Relaxed structures: Pnma Nb2C(100) on R-3m Bi(01-12)

3 cells of Nb2C(100) on 2 of Bi(01-12), with [001] along [01-1-1]; the film is strained by −2.3% and −3.5% in the plane and +2.3% along its normal. The learned potential PET-MAD placed the film on the substrate, for up to three pairs of terminations. DFT then relaxed up to 6 Å on each side of the interface, with the rest of the substrate held and the rest of the film rigid, and the same atoms of each slab alone.

The interface (16 Bi, 18 C and 36 Nb atoms), relaxed in r2SCAN+rVV10:
70
Lattice="0 4.7916 0 -9.0474 0 0 0 0 40.32" pbc="T T F"
Bi -4.533 3.027 6.502
Bi -0.009 3.027 6.502
Bi -6.794 0.256 6.565
Bi -2.271 0.256 6.565
Bi -6.793 0.551 9.615
Bi -2.27 0.551 9.615
Bi -4.531 2.61 9.578
Bi -0.007 2.61 9.578
Bi -4.514 2.922 12.711
Bi -0.029 2.921 12.711
Bi -6.796 0.129 12.903
Bi -2.272 0.162 13.063
Bi -8.922 1.709 15.768
Bi -4.701 1.709 15.768
Bi -6.812 4.43 16.38
Bi -2.29 4.493 17.041
Nb -6.811 2.079 18.297
Nb -3.803 1.962 18.466
Nb -0.773 1.96 18.467
C -8.315 3.206 19.218
C -5.308 3.207 19.218
C -2.287 3.158 19.262
Nb -6.812 4.488 19.961
Nb -3.789 4.432 20.069
Nb -0.786 4.431 20.07
Nb -8.312 2.033 21.156
Nb -5.311 2.033 21.155
Nb -2.288 2.032 21.213
C -6.811 0.769 22.001
C -3.803 0.776 22.032
C -0.772 0.776 22.032
Nb -8.313 4.311 22.866
Nb -5.311 4.311 22.865
Nb -2.288 4.312 22.891
Nb -6.812 1.905 23.939
Nb -3.796 1.905 23.939
Nb -0.78 1.905 23.939
C -8.32 0.647 24.802
C -5.304 0.647 24.802
C -2.288 0.647 24.802
Nb -6.812 4.196 25.695
Nb -3.796 4.196 25.695
Nb -0.78 4.196 25.695
Nb -8.319 1.799 26.747
Nb -5.303 1.799 26.747
Nb -2.287 1.799 26.747
C -6.811 3.042 27.639
C -3.796 3.042 27.639
C -0.78 3.042 27.639
Nb -8.32 4.3 28.503
Nb -5.304 4.3 28.503
Nb -2.288 4.3 28.503
Nb -6.811 1.891 29.547
Nb -3.796 1.891 29.547
Nb -0.78 1.891 29.547
C -8.319 3.14 30.39
C -5.303 3.14 30.39
C -2.288 3.14 30.39
Nb -6.811 4.387 31.247
Nb -3.795 4.387 31.247
Nb -0.779 4.387 31.247
Nb -8.316 2.03 32.353
Nb -5.3 2.03 32.353
Nb -2.284 2.03 32.353
C -6.809 0.781 33.258
C -3.793 0.781 33.258
C -0.777 0.781 33.258
Nb -8.319 4.321 33.87
Nb -5.303 4.321 33.87
Nb -2.288 4.321 33.87

The strained slab of Pnma Nb2C(100) alone (18 C and 36 Nb atoms), relaxed in r2SCAN+rVV10:
54
Lattice="0 4.7916 0 -9.0474 0 0 0 0 28.8" pbc="T T F"
Nb -6.815 1.938 6.67
Nb -3.8 1.939 6.67
Nb -0.784 1.938 6.67
C -8.323 3.205 7.317
C -5.307 3.205 7.317
C -2.292 3.205 7.317
Nb -6.815 4.434 8.215
Nb -3.799 4.434 8.214
Nb -0.783 4.434 8.215
Nb -8.323 2.038 9.346
Nb -5.308 2.038 9.346
Nb -2.292 2.038 9.346
C -6.815 0.783 10.201
C -3.8 0.783 10.201
C -0.784 0.783 10.201
Nb -8.323 4.324 11.054
Nb -5.308 4.324 11.054
Nb -2.292 4.324 11.054
Nb -6.816 1.915 12.116
Nb -3.8 1.915 12.116
Nb -0.784 1.915 12.116
C -8.323 0.657 12.98
C -5.308 0.657 12.98
C -2.292 0.657 12.98
Nb -6.816 4.206 13.873
Nb -3.8 4.206 13.873
Nb -0.784 4.206 13.873
Nb -8.323 1.809 14.925
Nb -5.307 1.809 14.925
Nb -2.291 1.809 14.925
C -6.815 3.052 15.817
C -3.799 3.052 15.817
C -0.784 3.052 15.817
Nb -8.324 4.31 16.681
Nb -5.308 4.31 16.681
Nb -2.292 4.31 16.681
Nb -6.815 1.902 17.725
Nb -3.799 1.902 17.725
Nb -0.784 1.902 17.725
C -8.323 3.15 18.568
C -5.307 3.15 18.568
C -2.292 3.15 18.568
Nb -6.815 4.397 19.425
Nb -3.799 4.397 19.425
Nb -0.783 4.397 19.425
Nb -8.319 2.04 20.532
Nb -5.304 2.04 20.532
Nb -2.288 2.04 20.532
C -6.813 0.791 21.436
C -3.797 0.791 21.436
C -0.781 0.791 21.436
Nb -8.323 4.331 22.048
Nb -5.307 4.331 22.048
Nb -2.292 4.331 22.048

The interface (16 Bi, 18 C and 36 Nb atoms), relaxed in r2SCAN+rVV10:
70
Lattice="0 4.7916 0 -9.0474 0 0 0 0 40.96" pbc="T T F"
Bi -4.533 3.027 6.819
Bi -0.009 3.027 6.819
Bi -6.794 0.256 6.881
Bi -2.271 0.256 6.881
Bi -6.793 0.551 9.932
Bi -2.27 0.551 9.932
Bi -4.531 2.61 9.895
Bi -0.007 2.61 9.895
Bi -9.017 2.885 13.037
Bi -4.533 2.887 13.037
Bi -2.249 0.101 13.237
Bi -6.773 0.127 13.406
Bi -4.319 1.731 16.089
Bi -0.102 1.727 16.086
Bi -2.211 4.429 16.648
Bi -6.731 4.529 17.365
Nb -2.211 2.094 18.598
Nb -8.239 2.019 18.767
Nb -5.23 2.019 18.768
C -3.714 3.226 19.548
C -0.706 3.226 19.547
C -6.734 3.193 19.602
Nb -2.21 4.497 20.3
Nb -8.247 4.469 20.378
Nb -5.221 4.469 20.378
Nb -6.734 2.071 21.519
Nb -3.704 2.096 21.459
Nb -0.716 2.096 21.459
C -8.25 3.365 22.304
C -5.218 3.365 22.305
C -2.21 3.39 22.28
Nb -6.734 4.598 23.193
Nb -3.715 4.613 23.17
Nb -0.705 4.614 23.17
Nb -8.242 2.221 24.247
Nb -5.226 2.221 24.247
Nb -2.21 2.221 24.247
C -6.733 0.977 25.14
C -3.718 0.977 25.14
C -0.702 0.977 25.14
Nb -8.241 4.511 26.004
Nb -5.225 4.511 26.004
Nb -2.209 4.511 26.004
Nb -6.733 2.115 27.042
Nb -3.717 2.115 27.042
Nb -0.702 2.115 27.042
C -8.241 0.857 27.905
C -5.226 0.857 27.905
C -2.21 0.857 27.905
Nb -6.734 4.406 28.798
Nb -3.718 4.406 28.798
Nb -0.702 4.406 28.798
Nb -8.241 2.01 29.847
Nb -5.225 2.01 29.847
Nb -2.209 2.01 29.847
C -6.734 3.249 30.735
C -3.718 3.249 30.735
C -0.703 3.249 30.735
Nb -8.242 4.532 31.545
Nb -5.226 4.532 31.545
Nb -2.21 4.532 31.545
Nb -6.733 2.139 32.65
Nb -3.717 2.139 32.65
Nb -0.701 2.139 32.65
C -8.24 3.379 33.536
C -5.225 3.379 33.536
C -2.209 3.379 33.536
Nb -6.731 4.625 34.183
Nb -3.715 4.625 34.183
Nb -0.7 4.625 34.183

The strained slab of Pnma Nb2C(100) alone (18 C and 36 Nb atoms), relaxed in r2SCAN+rVV10:
54
Lattice="0 4.7916 0 -9.0474 0 0 0 0 28.8" pbc="T T F"
Nb -8.238 1.947 6.693
Nb -5.222 1.946 6.694
Nb -2.206 1.947 6.693
C -6.729 3.204 7.341
C -3.714 3.204 7.341
C -0.698 3.204 7.341
Nb -8.237 4.426 8.241
Nb -5.222 4.426 8.242
Nb -2.206 4.426 8.241
Nb -6.73 2.071 9.354
Nb -3.714 2.071 9.354
Nb -0.698 2.072 9.354
C -8.238 3.348 10.192
C -5.222 3.348 10.192
C -2.206 3.348 10.192
Nb -6.73 4.593 11.053
Nb -3.714 4.593 11.053
Nb -0.698 4.593 11.052
Nb -8.238 2.192 12.125
Nb -5.222 2.192 12.125
Nb -2.206 2.192 12.125
C -6.73 0.949 13.018
C -3.714 0.949 13.018
C -0.698 0.949 13.018
Nb -8.237 4.482 13.882
Nb -5.222 4.482 13.882
Nb -2.206 4.482 13.882
Nb -6.729 2.086 14.92
Nb -3.714 2.086 14.92
Nb -0.698 2.086 14.92
C -8.238 0.828 15.783
C -5.222 0.828 15.783
C -2.206 0.828 15.783
Nb -6.73 4.377 16.676
Nb -3.714 4.377 16.676
Nb -0.698 4.377 16.676
Nb -8.237 1.982 17.725
Nb -5.221 1.982 17.725
Nb -2.205 1.982 17.725
C -6.73 3.22 18.613
C -3.715 3.22 18.613
C -0.699 3.22 18.613
Nb -8.238 4.503 19.423
Nb -5.222 4.503 19.423
Nb -2.206 4.503 19.423
Nb -6.729 2.11 20.528
Nb -3.713 2.11 20.528
Nb -0.697 2.11 20.528
C -8.236 3.35 21.414
C -5.221 3.35 21.414
C -2.205 3.35 21.414
Nb -6.727 4.596 22.061
Nb -3.712 4.596 22.061
Nb -0.696 4.596 22.061
